Relaxed structures from a DFT study of CCO adsorbed on Rh(211) precovered with 16.9 O per nm²

They can include metastable forms and reference structures, such as a clean host or a free molecule. Learned potentials proposed many of the starting structures, and made any amorphous part.

A slab (O18Rh72), relaxed in rev-vdW-DF2 with the first 36 atoms held:
90
Lattice="10.4379 0 0 -2.0876 10.227 0 0 0 25" pbc="T T F"
Rh 9.394 0.852 6
Rh 7.307 2.557 6
Rh 5.219 4.261 6
Rh 3.131 5.966 6
Rh 1.044 7.67 6
Rh -1.044 9.375 6
Rh 3.479 0 6.778
Rh 1.392 1.704 6.778
Rh -0.696 3.409 6.778
Rh 7.654 5.114 6.778
Rh 5.567 6.818 6.778
Rh 3.479 8.523 6.778
Rh 5.915 0.852 7.556
Rh 3.827 2.557 7.556
Rh 1.74 4.261 7.556
Rh -0.348 5.966 7.556
Rh 8.002 7.67 7.556
Rh 5.915 9.375 7.556
Rh 0 0 8.334
Rh 8.35 1.704 8.334
Rh 6.263 3.409 8.334
Rh 4.175 5.114 8.334
Rh 2.088 6.818 8.334
Rh 0 8.523 8.334
Rh 2.436 0.852 9.112
Rh 0.348 2.557 9.112
Rh 8.698 4.261 9.112
Rh 6.611 5.966 9.112
Rh 4.523 7.67 9.112
Rh 2.436 9.375 9.112
Rh 6.959 0 9.89
Rh 4.871 1.704 9.89
Rh 2.783 3.409 9.89
Rh 0.696 5.114 9.89
Rh -1.392 6.818 9.89
Rh 6.959 8.523 9.89
Rh 9.399 0.855 10.637
Rh 7.308 2.557 10.64
Rh 5.224 4.267 10.641
Rh 3.137 5.973 10.635
Rh 1.04 7.666 10.641
Rh -1.051 9.357 10.66
Rh 1.409 1.708 11.404
Rh 9.735 3.433 11.431
Rh 7.667 5.132 11.415
Rh 5.579 6.83 11.426
Rh 3.477 8.536 11.418
Rh 1.397 10.221 11.434
Rh 1.776 4.298 12.14
Rh 5.943 0.902 12.168
Rh 3.87 2.605 12.174
Rh -0.362 5.957 12.175
Rh 8.002 7.684 12.249
Rh 5.943 9.422 12.167
Rh 2.068 6.786 12.927
Rh 10.428 0.003 13
Rh 8.374 1.727 12.969
Rh 6.312 3.464 13.005
Rh 4.211 5.111 12.982
Rh -0.041 8.453 12.993
Rh 0.264 2.582 13.905
Rh 2.368 0.781 13.961
Rh 8.921 4.467 14.022
Rh 4.441 7.623 13.979
O 5.574 0.54 14.1
O 3.584 2.321 14.147
O 1.466 4.14 14.098
Rh 2.295 9.214 14.084
O 5.619 9.188 14.124
Rh 6.561 5.925 14.207
O 7.623 2.9 14.342
O 7.804 7.481 14.269
O 9.567 1.092 14.427
O 5.349 4.425 14.45
O 3.269 6.131 14.414
O -0.898 9.539 14.42
O 1.09 7.634 14.47
Rh 0.881 5.615 15.428
O 7.979 5.226 15.533
Rh 2.264 3.01 15.556
Rh 4.363 1.168 15.678
Rh 6.469 8.213 15.667
Rh 4.311 9.739 15.716
Rh -1.369 6.743 15.961
O 1.182 4.152 16.586
O 3.235 2.093 16.895
O 0.181 6.658 16.869
O 7.772 7.769 16.901
O 5.234 0.206 17.038
O 5.326 8.871 17.028

A slab (O18Rh72), relaxed in rev-vdW-DF2 with the first 36 atoms held:
90
Lattice="10.4379 0 0 -2.0876 10.227 0 0 0 25" pbc="T T F"
Rh 9.394 0.852 6
Rh 7.307 2.557 6
Rh 5.219 4.261 6
Rh 3.131 5.966 6
Rh 1.044 7.67 6
Rh -1.044 9.375 6
Rh 3.479 0 6.778
Rh 1.392 1.704 6.778
Rh -0.696 3.409 6.778
Rh 7.654 5.114 6.778
Rh 5.567 6.818 6.778
Rh 3.479 8.523 6.778
Rh 5.915 0.852 7.556
Rh 3.827 2.557 7.556
Rh 1.74 4.261 7.556
Rh -0.348 5.966 7.556
Rh 8.002 7.67 7.556
Rh 5.915 9.375 7.556
Rh 0 0 8.334
Rh 8.35 1.704 8.334
Rh 6.263 3.409 8.334
Rh 4.175 5.114 8.334
Rh 2.088 6.818 8.334
Rh 0 8.523 8.334
Rh 2.436 0.852 9.112
Rh 0.348 2.557 9.112
Rh 8.698 4.261 9.112
Rh 6.611 5.966 9.112
Rh 4.523 7.67 9.112
Rh 2.436 9.375 9.112
Rh 6.959 0 9.89
Rh 4.871 1.704 9.89
Rh 2.783 3.409 9.89
Rh 0.696 5.114 9.89
Rh -1.392 6.818 9.89
Rh 6.959 8.523 9.89
Rh 9.398 0.858 10.62
Rh 7.301 2.554 10.634
Rh 5.221 4.279 10.636
Rh 3.135 5.987 10.649
Rh 1.033 7.654 10.669
Rh -1.044 9.375 10.657
Rh 3.482 -0.001 11.412
Rh 1.377 1.713 11.426
Rh 9.737 3.423 11.445
Rh 5.575 6.819 11.447
Rh 3.488 8.514 11.448
Rh 7.675 5.111 11.456
Rh 1.77 4.278 12.096
Rh 5.951 0.902 12.179
Rh 3.882 2.588 12.154
Rh -0.361 5.961 12.191
Rh 8.015 7.664 12.186
Rh 5.925 9.4 12.169
Rh 8.325 1.785 12.922
Rh 6.351 3.435 12.952
Rh 4.178 5.085 13.023
Rh 2.067 6.801 13.005
Rh -0.034 8.47 13.014
Rh 8.291 10.222 12.972
Rh 2.372 0.704 13.922
Rh 8.838 4.323 13.914
Rh 2.527 9.401 13.945
O 1.669 3.712 13.981
O 3.652 2.164 14.063
O 5.634 9.101 14.096
O 5.895 0.695 14.185
Rh 0.25 2.343 14.18
Rh 6.508 5.824 14.247
O 7.778 7.406 14.156
Rh 4.369 7.585 14.226
O 5.358 4.266 14.435
O 1.298 7.999 14.428
O -0.955 9.537 14.424
O 9.27 0.965 14.474
O 3.123 6.03 14.534
Rh 1.087 5.165 15.192
O -0.348 3.797 15.371
O 8.027 5.269 15.425
Rh -1.098 6.718 15.404
Rh 7.473 0.392 15.551
Rh 2.494 2.809 15.618
O 5.691 7.089 15.623
Rh 4.617 1.243 15.651
Rh 7.017 8.547 15.772
O 0.368 6.287 16.48
O 6.005 0.532 16.711
O 8.487 7.874 16.687
O 6.61 9.993 16.869
O 3.439 1.995 16.97

A slab (O18Rh72), relaxed in rev-vdW-DF2 with the first 36 atoms held:
90
Lattice="10.4379 0 0 -2.0876 10.227 0 0 0 25" pbc="T T F"
Rh 9.394 0.852 6
Rh 7.307 2.557 6
Rh 5.219 4.261 6
Rh 3.131 5.966 6
Rh 1.044 7.67 6
Rh -1.044 9.375 6
Rh 3.479 0 6.778
Rh 1.392 1.704 6.778
Rh -0.696 3.409 6.778
Rh 7.654 5.114 6.778
Rh 5.567 6.818 6.778
Rh 3.479 8.523 6.778
Rh 5.915 0.852 7.556
Rh 3.827 2.557 7.556
Rh 1.74 4.261 7.556
Rh -0.348 5.966 7.556
Rh 8.002 7.67 7.556
Rh 5.915 9.375 7.556
Rh 0 0 8.334
Rh 8.35 1.704 8.334
Rh 6.263 3.409 8.334
Rh 4.175 5.114 8.334
Rh 2.088 6.818 8.334
Rh 0 8.523 8.334
Rh 2.436 0.852 9.112
Rh 0.348 2.557 9.112
Rh 8.698 4.261 9.112
Rh 6.611 5.966 9.112
Rh 4.523 7.67 9.112
Rh 2.436 9.375 9.112
Rh 6.959 0 9.89
Rh 4.871 1.704 9.89
Rh 2.783 3.409 9.89
Rh 0.696 5.114 9.89
Rh -1.392 6.818 9.89
Rh 6.959 8.523 9.89
Rh 9.399 0.855 10.634
Rh 7.31 2.555 10.637
Rh 5.222 4.264 10.641
Rh 3.137 5.97 10.639
Rh 1.042 7.666 10.645
Rh -1.048 9.36 10.656
Rh 1.408 1.709 11.404
Rh 9.736 3.432 11.429
Rh 7.664 5.127 11.412
Rh 5.575 6.827 11.425
Rh 3.479 8.536 11.423
Rh 1.398 10.22 11.436
Rh 5.943 0.9 12.163
Rh 3.864 2.604 12.18
Rh 1.766 4.301 12.157
Rh -0.363 5.952 12.174
Rh 7.995 7.695 12.218
Rh 5.943 9.42 12.175
Rh 2.078 6.793 12.938
Rh 10.435 0.007 12.999
Rh 8.382 1.714 12.961
Rh 6.304 3.457 13
Rh 4.218 5.113 12.992
Rh -0.047 8.455 12.995
Rh 0.264 2.593 13.914
Rh 2.372 0.786 13.972
Rh 8.951 4.479 14.033
Rh 4.461 7.627 13.998
O 5.562 0.514 14.077
O 1.414 4.192 14.131
Rh 2.279 9.192 14.123
O 3.582 2.332 14.161
Rh 6.634 5.903 14.164
O 7.847 7.43 14.173
O 5.679 9.168 14.157
O 7.639 2.905 14.31
O 9.574 1.095 14.429
O 5.369 4.425 14.449
O 3.28 6.138 14.419
O -0.898 9.547 14.421
O 1.057 7.605 14.463
Rh 2.261 3.043 15.549
O 7.968 5.164 15.543
Rh 0.814 5.644 15.477
Rh 6.583 8.094 15.629
Rh 4.399 1.176 15.672
Rh 4.354 9.794 15.674
O 1.211 4.179 16.612
Rh 9.008 6.368 16.691
O 3.27 2.122 16.863
O 0.305 6.76 16.926
O 5.484 8.955 16.907
O 5.306 0.242 17.031
O 7.468 7.228 17.051

A slab (O18Rh72), relaxed in rev-vdW-DF2 with the first 36 atoms held:
90
Lattice="10.4379 0 0 -2.0876 10.227 0 0 0 25" pbc="T T F"
Rh 9.394 0.852 6
Rh 7.307 2.557 6
Rh 5.219 4.261 6
Rh 3.131 5.966 6
Rh 1.044 7.67 6
Rh -1.044 9.375 6
Rh 3.479 0 6.778
Rh 1.392 1.704 6.778
Rh -0.696 3.409 6.778
Rh 7.654 5.114 6.778
Rh 5.567 6.818 6.778
Rh 3.479 8.523 6.778
Rh 5.915 0.852 7.556
Rh 3.827 2.557 7.556
Rh 1.74 4.261 7.556
Rh -0.348 5.966 7.556
Rh 8.002 7.67 7.556
Rh 5.915 9.375 7.556
Rh 0 0 8.334
Rh 8.35 1.704 8.334
Rh 6.263 3.409 8.334
Rh 4.175 5.114 8.334
Rh 2.088 6.818 8.334
Rh 0 8.523 8.334
Rh 2.436 0.852 9.112
Rh 0.348 2.557 9.112
Rh 8.698 4.261 9.112
Rh 6.611 5.966 9.112
Rh 4.523 7.67 9.112
Rh 2.436 9.375 9.112
Rh 6.959 0 9.89
Rh 4.871 1.704 9.89
Rh 2.783 3.409 9.89
Rh 0.696 5.114 9.89
Rh -1.392 6.818 9.89
Rh 6.959 8.523 9.89
Rh 9.404 0.857 10.624
Rh 7.3 2.549 10.64
Rh 5.222 4.272 10.624
Rh 3.126 5.974 10.652
Rh 1.036 7.661 10.659
Rh -1.034 9.372 10.652
Rh 3.486 0.001 11.432
Rh 1.389 1.712 11.438
Rh 9.733 3.43 11.44
Rh 7.677 5.109 11.44
Rh 5.575 6.817 11.437
Rh 3.478 8.529 11.432
Rh 1.765 4.285 12.145
Rh 8.02 7.701 12.142
Rh 5.97 0.921 12.184
Rh 3.871 2.596 12.154
Rh -0.355 5.957 12.182
Rh 5.944 9.425 12.155
Rh 8.355 1.792 12.962
Rh 6.348 3.43 12.962
Rh 4.18 5.077 12.988
Rh 2.027 6.768 13.014
Rh -0.037 8.451 13.014
Rh 8.313 10.224 12.989
Rh 8.792 4.374 13.905
Rh 2.362 0.731 14.005
Rh 4.421 7.575 14.002
Rh 2.376 9.302 13.983
O 3.651 2.202 14.093
Rh 0.305 2.421 14.094
O 1.632 3.928 14.092
Rh 6.485 5.896 14.092
O 7.693 7.501 14.088
O 5.604 9.134 14.095
O 5.713 0.604 14.15
O 9.418 1.022 14.423
O 5.381 4.317 14.423
O 3.252 6.088 14.44
O -0.949 9.514 14.441
O 1.185 7.842 14.488
O -0.522 3.707 15.361
O 7.915 5.347 15.357
Rh -1.319 6.866 15.443
Rh 0.72 5.192 15.455
Rh 2.566 2.921 15.626
Rh 6.523 8.211 15.627
Rh 4.428 1.118 15.72
Rh 4.386 9.674 15.722
O 1.947 4.293 16.686
O -0.082 6.301 16.71
O 7.991 7.877 16.687
O 3.385 1.959 17.038
O 5.416 8.82 17.041
O 5.345 0.154 17.056

A slab (C2O19Rh72), relaxed in rev-vdW-DF2 with the first 36 atoms held:
93
Lattice="10.4379 0 0 -2.0876 10.227 0 0 0 25" pbc="T T F"
Rh 9.394 0.852 6
Rh 7.307 2.557 6
Rh 5.219 4.261 6
Rh 3.131 5.966 6
Rh 1.044 7.67 6
Rh -1.044 9.375 6
Rh 3.479 0 6.778
Rh 1.392 1.704 6.778
Rh -0.696 3.409 6.778
Rh 7.654 5.114 6.778
Rh 5.567 6.818 6.778
Rh 3.479 8.523 6.778
Rh 5.915 0.852 7.556
Rh 3.827 2.557 7.556
Rh 1.74 4.261 7.556
Rh -0.348 5.966 7.556
Rh 8.002 7.67 7.556
Rh 5.915 9.375 7.556
Rh 0 0 8.334
Rh 8.35 1.704 8.334
Rh 6.263 3.409 8.334
Rh 4.175 5.114 8.334
Rh 2.088 6.818 8.334
Rh 0 8.523 8.334
Rh 2.436 0.852 9.112
Rh 0.348 2.557 9.112
Rh 8.698 4.261 9.112
Rh 6.611 5.966 9.112
Rh 4.523 7.67 9.112
Rh 2.436 9.375 9.112
Rh 6.959 0 9.89
Rh 4.871 1.704 9.89
Rh 2.783 3.409 9.89
Rh 0.696 5.114 9.89
Rh -1.392 6.818 9.89
Rh 6.959 8.523 9.89
Rh 9.4 0.867 10.617
Rh 7.294 2.575 10.626
Rh 1.064 7.66 10.626
Rh -1.032 9.382 10.617
Rh 5.208 4.256 10.663
Rh 3.13 5.952 10.661
Rh 1.373 1.683 11.413
Rh 9.737 3.406 11.416
Rh 7.665 5.118 11.45
Rh 5.585 6.842 11.433
Rh 3.484 8.529 11.449
Rh 1.388 10.222 11.417
Rh 5.925 0.873 12.133
Rh -0.329 5.98 12.133
Rh 3.757 2.5 12.185
Rh 1.692 4.18 12.19
Rh 5.923 9.379 12.25
Rh 8.003 7.678 12.279
Rh 0.023 0.028 12.896
Rh 8.428 1.673 12.876
Rh -0.051 8.594 12.875
Rh 6.151 3.392 12.979
Rh 2.1 6.706 12.975
Rh 4.143 5.084 13.063
Rh 6.648 6.011 13.877
Rh 4.583 7.763 13.902
Rh 8.551 4.115 14.041
Rh 2.323 9.209 14.011
O 5.683 0.487 14.067
O 3.289 1.934 14.054
O 1.213 3.616 14.06
O -0.668 5.664 14.065
O 7.361 2.579 14.394
O 1.08 7.732 14.37
O 5.44 4.523 14.471
O 3.375 6.279 14.46
Rh 2.019 0.386 14.695
Rh -0.043 2.062 14.724
Rh 7.469 0.574 15.01
Rh -0.967 7.436 15.008
Rh 7.404 9.07 15.025
O 5.409 8.85 15.331
C 7.537 7.02 15.361
Rh 4.793 1.65 15.539
Rh 2.723 3.358 15.508
Rh 0.654 5.053 15.539
O 1.695 10.198 15.632
O 9.29 0.737 15.734
O 9.652 3.721 15.66
O -1.155 9.27 15.692
O 1.525 1.872 15.965
O 6.357 1.141 16.465
O -0.186 6.464 16.485
C 7.15 6.638 16.599
O 4.133 2.921 16.725
O 2.029 4.658 16.727
O 6.826 6.271 17.646

A slab (C2O19Rh72), relaxed in rev-vdW-DF2 with the first 36 atoms held:
93
Lattice="10.4379 0 0 -2.0876 10.227 0 0 0 25" pbc="T T F"
Rh 9.394 0.852 6
Rh 7.307 2.557 6
Rh 5.219 4.261 6
Rh 3.131 5.966 6
Rh 1.044 7.67 6
Rh -1.044 9.375 6
Rh 3.479 0 6.778
Rh 1.392 1.704 6.778
Rh -0.696 3.409 6.778
Rh 7.654 5.114 6.778
Rh 5.567 6.818 6.778
Rh 3.479 8.523 6.778
Rh 5.915 0.852 7.556
Rh 3.827 2.557 7.556
Rh 1.74 4.261 7.556
Rh -0.348 5.966 7.556
Rh 8.002 7.67 7.556
Rh 5.915 9.375 7.556
Rh 0 0 8.334
Rh 8.35 1.704 8.334
Rh 6.263 3.409 8.334
Rh 4.175 5.114 8.334
Rh 2.088 6.818 8.334
Rh 0 8.523 8.334
Rh 2.436 0.852 9.112
Rh 0.348 2.557 9.112
Rh 8.698 4.261 9.112
Rh 6.611 5.966 9.112
Rh 4.523 7.67 9.112
Rh 2.436 9.375 9.112
Rh 6.959 0 9.89
Rh 4.871 1.704 9.89
Rh 2.783 3.409 9.89
Rh 0.696 5.114 9.89
Rh -1.392 6.818 9.89
Rh 6.959 8.523 9.89
Rh 9.39 0.876 10.619
Rh 1.055 7.658 10.634
Rh -1.008 9.39 10.617
Rh 7.295 2.547 10.697
Rh 5.213 4.252 10.656
Rh 3.135 5.964 10.653
Rh 1.389 1.706 11.394
Rh 9.729 3.396 11.43
Rh 7.658 5.116 11.449
Rh 3.475 8.525 11.445
Rh 1.409 10.218 11.423
Rh 5.577 6.833 11.458
Rh 5.96 9.418 12.11
Rh 5.868 0.811 12.249
Rh 3.78 2.497 12.162
Rh 1.701 4.203 12.17
Rh -0.332 6.003 12.168
Rh 8.03 7.688 12.241
Rh 0.091 0.065 12.845
Rh -0.014 8.65 12.914
Rh 8.382 1.623 13.026
Rh 6.146 3.368 13.013
Rh 4.139 5.036 13.008
Rh 2.069 6.742 12.957
Rh 6.698 6.053 13.886
Rh 8.588 4.259 13.974
Rh 4.495 7.466 14.002
O 5.841 8.939 14.008
O 3.334 2.056 14.062
O 1.256 3.768 14.055
O -0.601 5.812 14.135
Rh 2.486 9.409 14.07
O 7.438 2.767 14.354
O 5.473 4.589 14.444
O 3.209 6.066 14.449
O 1.135 7.886 14.355
Rh 0.016 2.234 14.575
Rh 2.05 0.52 14.708
O 9.038 0.868 14.96
Rh 7.575 9.164 14.984
Rh -0.87 7.576 15.109
Rh 7.139 0.004 15.34
Rh 4.997 1.62 15.309
C 7.594 7.135 15.345
O 3.824 8.745 15.395
Rh 2.747 3.498 15.455
O 3.805 0.136 15.615
O -0.771 3.814 15.617
Rh 0.679 5.133 15.63
O -1.093 9.425 15.823
O 1.528 2.02 15.913
O 4.29 3.03 16.41
O 6.407 1.235 16.496
O -0.127 6.549 16.589
C 7.231 6.731 16.584
O 2.072 4.716 16.788
O 6.93 6.351 17.634

A slab (O18Rh72), relaxed in rev-vdW-DF2 with the first 36 atoms held:
90
Lattice="10.4379 0 0 -2.0876 10.227 0 0 0 25" pbc="T T F"
Rh 9.394 0.852 6
Rh 7.307 2.557 6
Rh 5.219 4.261 6
Rh 3.131 5.966 6
Rh 1.044 7.67 6
Rh -1.044 9.375 6
Rh 3.479 0 6.778
Rh 1.392 1.704 6.778
Rh -0.696 3.409 6.778
Rh 7.654 5.114 6.778
Rh 5.567 6.818 6.778
Rh 3.479 8.523 6.778
Rh 5.915 0.852 7.556
Rh 3.827 2.557 7.556
Rh 1.74 4.261 7.556
Rh -0.348 5.966 7.556
Rh 8.002 7.67 7.556
Rh 5.915 9.375 7.556
Rh 0 0 8.334
Rh 8.35 1.704 8.334
Rh 6.263 3.409 8.334
Rh 4.175 5.114 8.334
Rh 2.088 6.818 8.334
Rh 0 8.523 8.334
Rh 2.436 0.852 9.112
Rh 0.348 2.557 9.112
Rh 8.698 4.261 9.112
Rh 6.611 5.966 9.112
Rh 4.523 7.67 9.112
Rh 2.436 9.375 9.112
Rh 6.959 0 9.89
Rh 4.871 1.704 9.89
Rh 2.783 3.409 9.89
Rh 0.696 5.114 9.89
Rh -1.392 6.818 9.89
Rh 6.959 8.523 9.89
Rh 9.402 0.864 10.607
Rh 7.288 2.583 10.618
Rh 1.067 7.66 10.623
Rh -1.034 9.37 10.619
Rh 5.207 4.25 10.678
Rh 3.131 5.946 10.653
Rh 1.376 1.679 11.415
Rh 9.727 3.403 11.419
Rh 5.591 6.826 11.447
Rh 1.389 10.216 11.432
Rh 7.643 5.108 11.496
Rh 3.487 8.522 11.451
Rh 5.932 0.881 12.128
Rh -0.346 5.953 12.109
Rh 3.762 2.505 12.186
Rh 1.687 4.182 12.182
Rh 8.039 7.703 12.209
Rh 5.922 9.371 12.272
Rh 8.418 1.679 12.839
Rh 0.02 0.039 12.88
Rh -0.036 8.565 12.895
Rh 6.202 3.349 13.008
Rh 4.112 5.094 13.041
Rh 2.072 6.704 12.98
Rh 4.547 7.708 13.9
O 5.672 0.463 14.039
O 1.117 3.656 14.034
O -0.805 5.574 14.01
Rh 6.879 6.281 13.983
Rh 2.306 9.18 14.033
O 3.296 1.993 14.099
Rh 8.411 4.016 14.165
O 5.63 4.809 14.252
O 1.076 7.717 14.37
O 3.345 6.232 14.48
Rh 1.99 0.401 14.666
Rh -0.101 2.096 14.725
O 7.075 2.658 14.748
Rh -1.29 7.35 14.821
Rh 7.338 9.117 14.936
Rh 7.461 0.63 14.972
O 5.413 8.839 15.244
Rh 2.605 3.465 15.422
Rh 4.832 1.623 15.528
O -1.247 9.215 15.538
Rh 0.52 5.121 15.555
O 1.646 10.205 15.626
O 9.26 0.77 15.734
O 9.611 3.704 15.739
O 1.497 1.904 15.927
O 4.172 3.074 16.442
O -0.516 6.485 16.352
O 6.258 0.892 16.485
O 1.934 4.744 16.697
